Relaxed structures from a DFT study of F on O's site in a stack of amorphous SiO2 between TiN(001) electrodes with 1.7 more O per nm²

They can include metastable forms and reference structures, such as a clean host or a free molecule. Learned potentials proposed many of the starting structures, and made any amorphous part.

A periodic cell (FN65O91Si44Ti65), relaxed in r2SCAN:
266
Lattice="10.79 0 0 0 10.79 0 -0.142 -1.2255 29.3194" pbc="T T T"
N 4.9 5.158 0.045
N 2.393 6.881 0.037
N 1.549 0.201 0.12
Ti 3.628 0.559 0.101
N 5.738 1.024 0.121
Ti 7.829 1.381 0.136
N 9.929 1.854 0.089
N 3.234 2.687 0.056
Ti 9.579 3.948 0.097
N 0.776 4.342 0.069
Ti 4.428 7.308 0.057
N 6.582 7.697 0.116
N 10.687 8.513 0.139
N 4.002 9.325 0.05
N 8.247 10.171 0.066
Ti 1.19 2.274 0.208
Ti 2.817 4.753 0.167
N 9.032 6.029 0.152
Ti 8.644 8.114 0.22
Ti 10.29 10.602 0.227
N 5.339 3.112 2.124
N 2.832 4.774 2.148
Ti 4.938 5.177 2.138
N 6.979 5.591 2.127
N 4.476 7.25 2.144
Ti 1.598 0.147 2.216
N 3.663 0.613 2.156
Ti 5.733 1.035 2.17
N 7.805 1.463 2.157
Ti 9.873 1.891 2.198
N 1.181 2.277 2.181
Ti 3.304 2.685 2.17
N 9.457 3.936 2.16
Ti 0.72 4.39 2.2
Ti 9.042 5.979 2.202
N 0.336 6.428 2.161
Ti 2.412 6.896 2.175
Ti 6.526 7.648 2.191
N 8.637 8.091 2.195
Ti 10.762 8.476 2.227
N 1.994 8.917 2.168
Ti 4.042 9.329 2.159
N 6.138 9.747 2.15
Ti 8.202 10.186 2.211
N 10.293 10.58 2.205
Ti 7.381 3.529 2.28
Ti 3.669 0.622 4.245
N 1.591 0.195 4.306
N 5.731 1.028 4.286
Ti 7.814 1.425 4.278
N 9.883 1.864 4.333
Ti 1.172 2.274 4.319
N 3.242 2.689 4.279
Ti 5.297 3.113 4.326
N 7.398 3.528 4.293
Ti 9.488 3.934 4.271
N 0.755 4.357 4.304
Ti 2.83 4.768 4.265
N 4.902 5.184 4.269
Ti 6.961 5.614 4.263
N 9.05 6.009 4.31
Ti 0.342 6.429 4.303
N 2.404 6.851 4.291
Ti 4.48 7.256 4.287
N 6.553 7.679 4.298
Ti 8.632 8.091 4.315
N 10.721 8.492 4.308
N 4.069 9.338 4.293
Ti 6.153 9.739 4.297
N 8.218 10.156 4.312
Ti 10.291 10.576 4.311
Ti 1.994 8.918 4.37
N 10.3 -0.222 6.42
Ti 1.618 0.192 6.415
Ti 5.729 1.028 6.396
N 7.803 1.45 6.441
N 1.158 2.273 6.404
Ti 3.226 2.676 6.372
N 5.323 3.119 6.415
Ti 7.432 3.535 6.412
Ti 0.7 4.36 6.421
N 2.824 4.769 6.413
Ti 4.935 5.202 6.399
N 6.974 5.595 6.445
Ti 9.028 5.961 6.414
Ti 2.417 6.851 6.405
N 4.481 7.265 6.431
Ti 6.547 7.652 6.4
N 8.636 8.075 6.419
Ti 10.722 8.473 6.405
Ti 4.085 9.369 6.419
N 6.15 9.746 6.429
Ti 8.2 10.187 6.412
N 3.668 0.632 6.453
Ti 9.864 1.872 6.474
N 9.461 3.921 6.477
N 0.332 6.418 6.457
N 2.009 8.915 6.454
Ti 10.323 -0.327 8.441
Ti 1.179 2.25 8.421
N 3.226 2.732 8.397
Ti 5.311 3.134 8.389
Ti 2.846 4.748 8.434
Ti 8.63 8.067 8.409
N 1.608 0.194 8.525
N 5.742 1.051 8.528
Ti 7.756 1.412 8.545
N 7.372 3.541 8.524
N 0.743 4.308 8.453
N 4.883 5.192 8.536
N 9.033 6.019 8.525
N 2.442 6.84 8.506
Ti 4.47 7.259 8.461
N 6.553 7.664 8.453
N 10.709 8.465 8.536
Ti 2.014 8.94 8.481
N 4.073 9.392 8.498
N 8.241 10.134 8.473
Ti 0.364 6.433 8.642
Ti 6.151 9.753 8.6
Ti 3.698 0.709 8.704
N 9.906 1.81 8.782
Ti 9.408 4.041 8.789
Ti 6.918 5.629 8.764
O 6.31 9.569 10.449
O 0.603 6.087 10.464
O 10.296 -0.227 10.62
Si 9.302 1.224 10.567
O 3.712 1.483 10.59
F 1.273 2.175 10.553
O 6.839 5.828 10.62
O 9.341 4.12 10.675
O 2.704 4.162 10.86
O 4.085 8.07 10.915
O 1.673 8.841 10.905
Si 2.716 2.526 11.255
Si 1.528 5.237 11.45
Si 5.395 8.908 11.54
Si 0.557 9.822 11.642
O 8.507 7.583 11.775
Si 2.737 7.929 11.83
O 9.895 1.983 11.91
Si 7.154 6.65 11.948
Si 9.92 3.609 12.089
O 2.39 6.399 12.181
O 0.609 4.262 12.346
O 1.372 0.129 12.449
O 6.041 7.718 12.405
O 4.904 10.074 12.544
O 10.636 8.832 12.675
O 2.535 2.336 12.862
Si 9.349 7.987 13.105
O 7.325 5.723 13.265
O 2.936 8.608 13.286
O 9.16 3.959 13.485
Si 1.987 1.012 13.648
O 9.762 6.572 13.797
Si 4.018 9.699 13.836
Si 8.671 5.375 14.083
O 8.524 8.918 14.154
O 3.229 0.224 14.338
O 0.857 1.233 14.784
O 4.974 9.052 14.95
O 8.396 5.409 15.679
Si 8.703 9.247 15.741
O 9.963 -0.512 15.96
Si 0.4 0.561 16.205
O 7.204 9.699 16.292
O 9.188 7.872 16.438
Si 5.628 9.192 16.417
Si 9.14 6.305 16.813
O 1.813 0.081 16.889
O 10.589 5.627 17.056
O 5.66 7.733 17.147
O 4.523 -0.66 17.201
O 10.53 1.676 17.158
Si 3.005 -0.52 17.828
O 2.377 8.796 18.135
O 8.417 6.268 18.253
Si 0.545 5.23 18.446
O 1.913 6.103 18.363
O 0.589 3.618 18.616
Si 10.549 2.216 18.675
Si 5.59 7.348 18.724
O 6.062 5.804 18.96
Si 2.529 7.457 19.016
O 3.28 0.398 19.155
O 9.002 2.307 19.203
O 4.093 7.289 19.297
O 6.32 8.618 19.47
O 0.544 1.161 19.62
O 6.915 0.551 19.71
O 10.468 5.716 19.74
Si 8.949 6.258 19.784
O 6.653 3.2 19.939
Si 7.696 1.943 20.117
Si 6.474 4.808 20.183
Si 6.381 -0.841 20.425
O 8.969 7.736 20.379
O 1.83 7.717 20.46
O 7.947 5.32 20.648
Si 3.484 0.294 20.774
O 10.157 -0.83 20.886
O 2.484 5.177 20.943
O 4.86 -0.582 20.999
Si 0.513 0.31 20.999
O 2.018 -0.258 21.286
O 5.313 5.045 21.279
Si 9.028 8.937 21.441
O 7.537 9.592 21.53
O 3.693 1.661 21.65
Si 2.012 6.621 21.629
O 8.198 1.719 21.656
Si 3.841 5.182 21.899
O 0.019 1.297 22.183
O 0.703 6.622 22.523
O 3.429 6.67 22.498
Si 9.357 1.664 22.797
O 9.512 8.382 22.884
O 3.66 4.005 22.955
Si 3.692 2.405 23.1
O 9.125 5.824 23.177
O 9.51 3.162 23.377
Si 10.205 7.01 23.405
O 7.096 4.08 23.716
O 5.144 2.15 23.834
O 2.333 2.078 23.939
Si 8.674 4.45 23.889
O 9.035 0.567 23.979
Si 6.121 3.15 24.652
O -0.041 7.204 24.917
O 3.878 0.123 25.114
O 1.782 9.203 25.05
Si 1.441 2.176 25.289
Si 9.696 0.219 25.447
O 0.313 1.032 25.437
O 9.068 4.711 25.428
O 0.677 3.573 25.527
O 5.137 4.148 25.477
O 4.141 8.232 25.535
O 6.29 6.586 25.586
O 7.129 2.41 25.679
Si 3.22 9.526 25.685
Si 0.552 8.422 25.815
O 10.101 9.491 25.862
Si 10.218 4.151 26.402
Si 5.796 5.256 26.434
Si 5.293 7.568 26.433
O 2.491 1.957 26.522
O 8.623 0.619 26.612
Si 3.738 0.917 26.572
Si 7.965 2.079 27.025
O 3.235 -0.568 27.242
O 9.398 2.949 27.218
O 4.642 6.193 27.238
O 1.21 7.967 27.216
O 4.988 1.578 27.261
O 6.883 4.615 27.385
O -0.007 5.216 27.424
O 5.993 8.598 27.396
N 7.379 2.114 28.663
Ti 1.714 7.721 29.045
Ti 5.105 1.839 29.173
Ti 6.841 4.49 29.285
Ti 0.191 5.236 29.284
Ti 6.062 8.528 29.296

A periodic cell (FN65O91Si44Ti65), relaxed in r2SCAN:
266
Lattice="10.79 0 0 0 10.79 0 -0.142 -1.2255 29.3194" pbc="T T T"
N 4.901 5.162 0.041
N 2.394 6.885 0.033
N 4.004 9.329 0.048
N 1.551 0.205 0.117
Ti 3.631 0.562 0.097
N 5.738 1.027 0.114
Ti 7.831 1.384 0.129
N 9.932 1.857 0.076
N 3.235 2.691 0.052
Ti 9.58 3.951 0.092
N 0.778 4.346 0.064
N 9.032 6.034 0.146
Ti 4.431 7.311 0.055
N 6.583 7.701 0.111
N 10.688 8.516 0.135
N 8.248 10.173 0.058
Ti 1.192 2.278 0.201
Ti 2.818 4.759 0.162
Ti 8.645 8.119 0.214
Ti 10.291 10.606 0.221
N 5.341 3.117 2.118
N 9.458 3.941 2.149
N 2.834 4.779 2.144
Ti 4.939 5.182 2.134
N 6.98 5.596 2.122
N 4.477 7.255 2.141
N 6.138 9.751 2.147
Ti 1.602 0.149 2.211
N 3.665 0.617 2.151
Ti 5.735 1.039 2.163
N 7.806 1.467 2.152
Ti 9.873 1.896 2.187
N 1.182 2.281 2.172
Ti 3.306 2.69 2.167
Ti 0.722 4.398 2.194
Ti 9.044 5.986 2.194
N 0.338 6.433 2.155
Ti 2.413 6.901 2.17
Ti 6.529 7.652 2.186
N 8.638 8.095 2.191
Ti 10.762 8.479 2.223
N 1.996 8.921 2.166
Ti 4.045 9.334 2.157
Ti 8.2 10.19 2.203
N 10.295 10.584 2.198
Ti 7.38 3.533 2.272
Ti 3.667 0.625 4.238
N 1.591 0.2 4.301
N 5.733 1.033 4.283
Ti 7.815 1.429 4.272
N 9.886 1.869 4.309
Ti 1.172 2.28 4.307
N 3.243 2.693 4.275
Ti 5.301 3.118 4.319
N 7.4 3.534 4.283
Ti 9.488 3.939 4.254
N 0.757 4.362 4.295
Ti 2.834 4.775 4.261
N 4.905 5.189 4.266
Ti 6.961 5.62 4.259
N 9.053 6.013 4.306
Ti 0.345 6.434 4.296
N 2.406 6.856 4.289
Ti 4.482 7.26 4.284
N 6.555 7.685 4.296
Ti 8.632 8.097 4.313
N 10.723 8.498 4.306
N 4.069 9.342 4.29
Ti 6.153 9.744 4.295
N 8.22 10.16 4.305
Ti 10.294 10.58 4.295
Ti 1.997 8.921 4.37
N 10.302 -0.215 6.417
Ti 1.615 0.196 6.41
N 3.668 0.636 6.448
Ti 5.729 1.035 6.401
N 7.803 1.455 6.423
Ti 9.864 1.881 6.446
N 1.162 2.28 6.389
Ti 3.235 2.678 6.369
N 5.329 3.123 6.411
Ti 7.433 3.545 6.402
Ti 0.704 4.369 6.409
N 2.827 4.774 6.41
Ti 4.936 5.202 6.399
N 6.977 5.602 6.442
Ti 9.034 5.971 6.414
Ti 2.415 6.855 6.406
N 4.483 7.27 6.431
Ti 6.553 7.656 6.403
N 8.638 8.08 6.416
Ti 10.72 8.473 6.406
Ti 4.087 9.378 6.419
N 6.152 9.751 6.428
Ti 8.206 10.183 6.407
N 9.463 3.931 6.455
N 0.334 6.423 6.455
N 2.008 8.92 6.453
Ti 10.315 -0.289 8.442
Ti 1.135 2.253 8.406
N 3.233 2.734 8.389
Ti 5.333 3.134 8.385
N 0.744 4.313 8.444
Ti 2.852 4.746 8.43
Ti 8.636 8.082 8.408
N 1.601 0.202 8.526
N 5.743 1.057 8.515
Ti 7.834 1.413 8.507
N 7.383 3.543 8.516
N 4.889 5.193 8.537
N 9.04 6.015 8.521
N 2.439 6.842 8.509
Ti 4.473 7.261 8.46
N 6.558 7.668 8.454
N 10.708 8.474 8.534
Ti 2.006 8.943 8.478
N 4.073 9.4 8.498
N 8.247 10.145 8.475
N 9.899 1.845 8.619
Ti 0.36 6.423 8.643
Ti 6.147 9.776 8.59
Ti 3.686 0.719 8.703
Ti 9.412 4.002 8.785
Ti 6.932 5.634 8.759
O 6.318 9.584 10.445
O 0.581 6.069 10.472
O 3.669 1.459 10.587
F 1.222 2.164 10.559
O 6.862 5.826 10.621
O 10.271 -0.263 10.687
O 9.354 4.028 10.682
Si 9.18 1.081 10.825
O 2.676 4.141 10.857
O 4.099 8.059 10.911
O 1.681 8.818 10.911
Si 2.677 2.506 11.249
Si 1.51 5.22 11.452
Si 5.404 8.912 11.53
Si 0.576 9.781 11.672
O 8.53 7.575 11.79
Si 2.755 7.905 11.827
Si 7.167 6.651 11.948
O 9.881 1.934 12.038
Si 9.915 3.579 12.122
O 2.394 6.378 12.17
O 0.598 4.248 12.365
O 6.06 7.729 12.396
O 1.383 0.103 12.461
O 4.907 10.07 12.542
O 10.669 8.792 12.714
O 2.519 2.32 12.86
Si 9.363 7.967 13.128
O 7.319 5.729 13.272
O 2.955 8.585 13.284
O 9.14 3.953 13.502
Si 1.992 0.996 13.656
O 9.759 6.554 13.827
Si 4.028 9.685 13.835
Si 8.653 5.368 14.102
O 8.536 8.916 14.16
O 3.235 0.207 14.342
O 0.862 1.217 14.791
O 4.988 9.044 14.95
O 8.369 5.405 15.697
Si 8.709 9.237 15.751
O 9.969 -0.523 15.972
Si 0.406 0.55 16.214
O 7.211 9.689 16.3
O 9.196 7.859 16.44
Si 5.635 9.181 16.42
Si 9.127 6.296 16.827
O 1.819 0.071 16.895
O 10.565 5.596 17.068
O 5.668 7.721 17.149
O 4.527 -0.674 17.203
O 10.535 1.667 17.163
Si 3.009 -0.538 17.831
O 2.381 8.775 18.121
O 8.409 6.284 18.269
O 1.897 6.088 18.359
Si 0.532 5.212 18.456
O 0.582 3.602 18.635
Si 10.545 2.198 18.684
Si 5.589 7.327 18.724
O 6.059 5.781 18.953
Si 2.524 7.439 19.007
O 3.279 0.371 19.164
O 8.997 2.28 19.206
O 4.088 7.26 19.283
O 6.312 8.594 19.484
O 0.54 1.139 19.623
O 6.907 0.529 19.719
O 10.458 5.702 19.75
Si 8.941 6.249 19.8
O 6.647 3.179 19.937
Si 7.689 1.921 20.121
Si 6.466 4.786 20.18
O 8.964 7.717 20.414
Si 6.372 9.928 20.436
O 1.83 7.71 20.45
O 7.936 5.301 20.651
Si 3.478 0.274 20.784
O 10.147 -0.841 20.901
O 2.466 5.17 20.942
O 4.853 -0.604 21.012
Si 0.508 0.295 21.008
O 2.011 -0.274 21.297
O 5.298 5.023 21.268
Si 9.018 8.928 21.462
O 7.526 9.578 21.544
Si 2.007 6.619 21.624
O 3.689 1.645 21.653
O 8.191 1.704 21.661
Si 3.828 5.169 21.892
O 0.015 1.29 22.185
O 0.702 6.64 22.522
O 3.427 6.661 22.488
Si 9.352 1.656 22.801
O 9.502 8.384 22.909
O 3.644 3.995 22.95
Si 3.686 2.395 23.1
O 9.131 5.819 23.172
O 9.505 3.156 23.376
Si 10.204 7.009 23.413
O 7.093 4.081 23.711
O 5.141 2.15 23.831
O 2.328 2.066 23.939
Si 8.672 4.447 23.886
O 9.033 0.56 23.982
Si 6.119 3.151 24.648
O -0.039 7.198 24.925
O 1.779 9.204 25.049
O 3.877 0.124 25.111
Si 1.437 2.172 25.289
O 0.308 1.029 25.442
O 9.067 4.71 25.424
Si 9.692 0.214 25.452
O 0.675 3.571 25.521
O 5.135 4.151 25.471
O 4.141 8.233 25.529
O 6.289 6.588 25.579
O 7.128 2.412 25.673
Si 3.219 9.527 25.682
Si 0.553 8.421 25.817
O 10.099 9.488 25.869
Si 10.217 4.152 26.398
Si 5.795 5.259 26.428
Si 5.293 7.571 26.427
O 2.488 1.956 26.521
O 8.615 0.617 26.613
Si 3.737 0.918 26.569
Si 7.962 2.082 27.022
O 3.236 -0.567 27.239
O 9.396 2.948 27.212
O 4.642 6.196 27.233
O 1.216 7.968 27.217
O 4.987 1.582 27.256
O 6.882 4.617 27.379
O -0.006 5.217 27.418
O 5.993 8.6 27.39
N 7.376 2.12 28.66
Ti 1.718 7.722 29.044
Ti 5.106 1.843 29.169
Ti 6.842 4.495 29.279
Ti 0.192 5.242 29.28
Ti 6.063 8.532 29.29

A periodic cell (FN65O91Si44Ti65), relaxed in r2SCAN:
266
Lattice="10.79 0 0 0 10.79 0 -0.142 -1.2255 29.3194" pbc="T T T"
N 2.369 6.846 0.048
Ti 6.178 9.731 -0.001
N 1.526 0.173 0.129
Ti 3.603 0.531 0.098
N 5.713 0.993 0.133
Ti 7.805 1.359 0.147
N 9.904 1.823 0.108
N 3.206 2.659 0.071
Ti 9.544 3.921 0.11
N 0.751 4.315 0.084
N 4.876 5.135 0.058
Ti 4.404 7.271 0.067
N 6.559 7.665 0.129
N 3.975 9.299 0.058
N 8.223 10.146 0.082
Ti 1.168 2.246 0.228
Ti 2.785 4.724 0.176
N 9.005 5.998 0.166
Ti 8.62 8.082 0.235
N 10.662 8.487 0.151
Ti 10.259 10.573 0.238
N 5.316 3.082 2.122
N 6.951 5.558 2.145
Ti 1.571 0.119 2.224
N 3.637 0.583 2.176
Ti 5.708 1.005 2.181
N 7.777 1.434 2.178
Ti 9.839 1.863 2.217
N 1.154 2.248 2.2
Ti 3.278 2.649 2.185
N 9.43 3.906 2.182
Ti 0.691 4.359 2.213
N 2.805 4.742 2.162
Ti 4.909 5.144 2.155
Ti 9.013 5.946 2.218
N 0.308 6.396 2.176
Ti 2.387 6.866 2.184
N 4.449 7.219 2.153
Ti 6.498 7.614 2.205
N 8.609 8.059 2.207
Ti 10.735 8.445 2.24
N 1.966 8.884 2.175
Ti 4.009 9.299 2.163
N 6.112 9.716 2.162
Ti 8.179 10.16 2.226
N 10.266 10.552 2.22
Ti 7.359 3.5 2.303
N 1.558 0.161 4.309
Ti 3.645 0.586 4.305
N 5.707 0.999 4.301
Ti 7.781 1.403 4.318
Ti 1.147 2.247 4.331
N 3.22 2.658 4.293
Ti 5.268 3.08 4.279
N 7.362 3.493 4.327
Ti 9.458 3.903 4.295
N 0.726 4.324 4.326
Ti 2.801 4.729 4.306
N 4.874 5.143 4.295
Ti 6.933 5.571 4.293
N 9.02 5.975 4.328
Ti 0.309 6.39 4.319
N 2.375 6.816 4.3
Ti 4.456 7.218 4.299
N 6.526 7.643 4.308
Ti 8.601 8.053 4.328
N 10.691 8.461 4.316
N 4.04 9.295 4.285
Ti 6.128 9.705 4.298
N 8.191 10.126 4.326
Ti 10.262 10.55 4.328
N 9.856 1.835 4.357
Ti 1.963 8.882 4.364
N 10.265 -0.248 6.433
Ti 1.545 0.159 6.407
N 3.641 0.585 6.402
Ti 5.728 1.034 6.412
N 1.139 2.245 6.444
Ti 3.244 2.687 6.391
Ti 0.688 4.325 6.449
N 2.794 4.737 6.428
Ti 4.902 5.129 6.44
Ti 8.999 5.915 6.433
Ti 2.388 6.798 6.415
N 4.457 7.207 6.435
Ti 6.521 7.605 6.405
N 8.605 8.041 6.432
Ti 10.692 8.44 6.407
N 1.978 8.875 6.45
Ti 4.068 9.285 6.394
N 6.125 9.714 6.427
Ti 8.181 10.161 6.429
N 7.778 1.425 6.477
Ti 9.827 1.854 6.505
N 5.294 3.078 6.465
Ti 7.347 3.493 6.483
N 9.423 3.89 6.512
N 6.942 5.552 6.479
N 0.299 6.382 6.464
Ti 3.662 0.556 8.374
N 3.213 2.655 8.415
N 6.521 7.632 8.45
Ti 8.6 8.037 8.419
N 1.589 0.151 8.512
N 5.696 1.002 8.546
Ti 1.207 2.214 8.455
N 0.712 4.292 8.511
Ti 2.805 4.75 8.47
N 9.003 5.994 8.529
N 2.408 6.815 8.525
Ti 4.44 7.264 8.46
N 10.681 8.449 8.537
Ti 1.976 8.886 8.474
N 4.047 9.314 8.487
N 8.218 10.106 8.489
Ti 10.31 10.435 8.459
Ti 7.703 1.397 8.579
N 7.309 3.496 8.584
N 4.851 5.136 8.578
Ti 0.313 6.425 8.643
Ti 6.144 9.698 8.588
N 9.912 1.802 8.821
Ti 9.421 4.035 8.809
Ti 6.871 5.575 8.786
Ti 5.178 3.036 8.859
O 6.3 9.547 10.43
O 0.455 6.25 10.501
O 10.33 -0.177 10.633
Si 9.342 1.272 10.559
F 1.877 2.107 10.561
O 6.847 5.899 10.629
O 4.533 2.747 10.713
O 9.315 4.151 10.691
O 2.619 4.496 10.811
O 1.709 8.957 10.94
O 4.074 8.072 10.989
Si 3.071 2.972 11.3
Si 1.406 5.44 11.477
Si 5.397 8.925 11.55
Si 0.608 9.947 11.679
O 8.54 7.667 11.762
O 10.03 2.039 11.864
Si 7.192 6.722 11.947
Si 2.724 8.042 11.906
Si 9.939 3.653 12.09
O 0.608 4.341 12.341
O 2.224 6.57 12.296
O 1.455 0.273 12.444
O 6.079 7.78 12.441
O 4.911 10.154 12.484
O 10.676 8.958 12.713
O 2.756 2.505 12.836
Si 9.399 8.062 13.087
O 7.38 5.784 13.25
O 2.969 8.741 13.348
O 9.186 3.998 13.493
Si 2.108 1.195 13.599
O 9.823 6.63 13.747
Si 4.081 9.835 13.831
Si 8.725 5.441 14.064
O 8.553 8.959 14.15
O 3.338 0.393 14.303
O 0.978 1.399 14.749
O 5.078 9.208 14.918
O 8.446 5.518 15.656
Si 8.787 9.329 15.72
O 10.051 -0.412 15.863
Si 0.49 0.661 16.136
O 7.294 9.777 16.301
O 9.306 7.967 16.425
Si 5.711 9.279 16.401
O 1.889 0.142 16.824
Si 9.201 6.398 16.794
O 10.623 5.668 17.043
O 10.605 1.743 17.118
O 5.729 7.803 17.101
O 4.584 -0.608 17.199
Si 3.053 -0.463 17.798
O 2.408 8.86 18.111
O 8.457 6.377 18.225
O 1.942 6.157 18.342
Si 0.579 5.277 18.434
Si 10.589 2.259 18.644
O 0.625 3.665 18.615
Si 5.636 7.397 18.674
O 6.098 5.848 18.905
Si 2.566 7.513 18.984
O 3.306 0.458 19.127
O 9.034 2.341 19.15
O 4.134 7.337 19.231
O 6.359 8.658 19.445
O 0.561 1.186 19.589
O 6.95 0.59 19.681
O 10.493 5.768 19.719
Si 8.977 6.319 19.759
O 6.689 3.242 19.895
Si 7.732 1.984 20.076
Si 6.5 4.85 20.133
Si 6.411 -0.8 20.399
O 1.88 7.762 20.435
O 8.998 7.783 20.382
O 7.969 5.369 20.603
Si 3.509 0.337 20.744
O 10.182 -0.791 20.903
O 2.499 5.21 20.917
O 4.887 -0.538 20.963
Si 0.541 0.349 20.978
O 5.328 5.082 21.221
O 2.045 -0.224 21.253
Si 9.047 8.978 21.446
O 7.556 9.637 21.517
O 3.706 1.698 21.629
O 8.241 1.765 21.614
Si 2.036 6.658 21.601
Si 3.864 5.213 21.864
O 0.058 1.351 22.155
O 0.718 6.67 22.485
O 3.454 6.698 22.47
Si 9.387 1.692 22.767
O 3.699 4.037 22.924
O 9.515 8.401 22.887
Si 3.711 2.437 23.081
O 9.147 5.831 23.167
O 9.525 3.178 23.379
Si 10.22 7.025 23.385
O 7.107 4.092 23.714
O 5.159 2.159 23.811
O 9.061 0.575 23.929
O 2.358 2.121 23.935
Si 8.686 4.464 23.888
Si 6.131 3.154 24.64
O -0.022 7.196 24.899
O 3.881 0.124 25.122
O 1.796 9.19 25.05
Si 1.452 2.188 25.279
Si 9.714 0.221 25.402
O 0.332 1.031 25.393
O 9.069 4.717 25.431
O 0.676 3.574 25.536
O 5.136 4.14 25.468
O 4.152 8.228 25.539
O 6.291 6.572 25.603
O 7.127 2.404 25.669
Si 3.23 9.521 25.686
Si 0.555 8.417 25.803
O 10.11 9.492 25.819
Si 10.211 4.144 26.408
Si 5.785 5.24 26.44
Si 5.29 7.553 26.446
O 2.487 1.955 26.522
O 8.642 0.615 26.568
Si 3.732 0.913 26.58
Si 7.967 2.058 27.009
O 3.228 -0.576 27.245
O 9.389 2.94 27.219
O 4.628 6.175 27.241
O 1.185 7.959 27.218
O 4.975 1.569 27.283
O 6.861 4.589 27.397
O -0.024 5.204 27.441
O 5.985 8.576 27.417
N 7.376 2.071 28.646
Ti 1.685 7.702 29.046
Ti 5.081 1.812 29.201
Ti 6.817 4.466 29.291
Ti 0.169 5.203 29.3
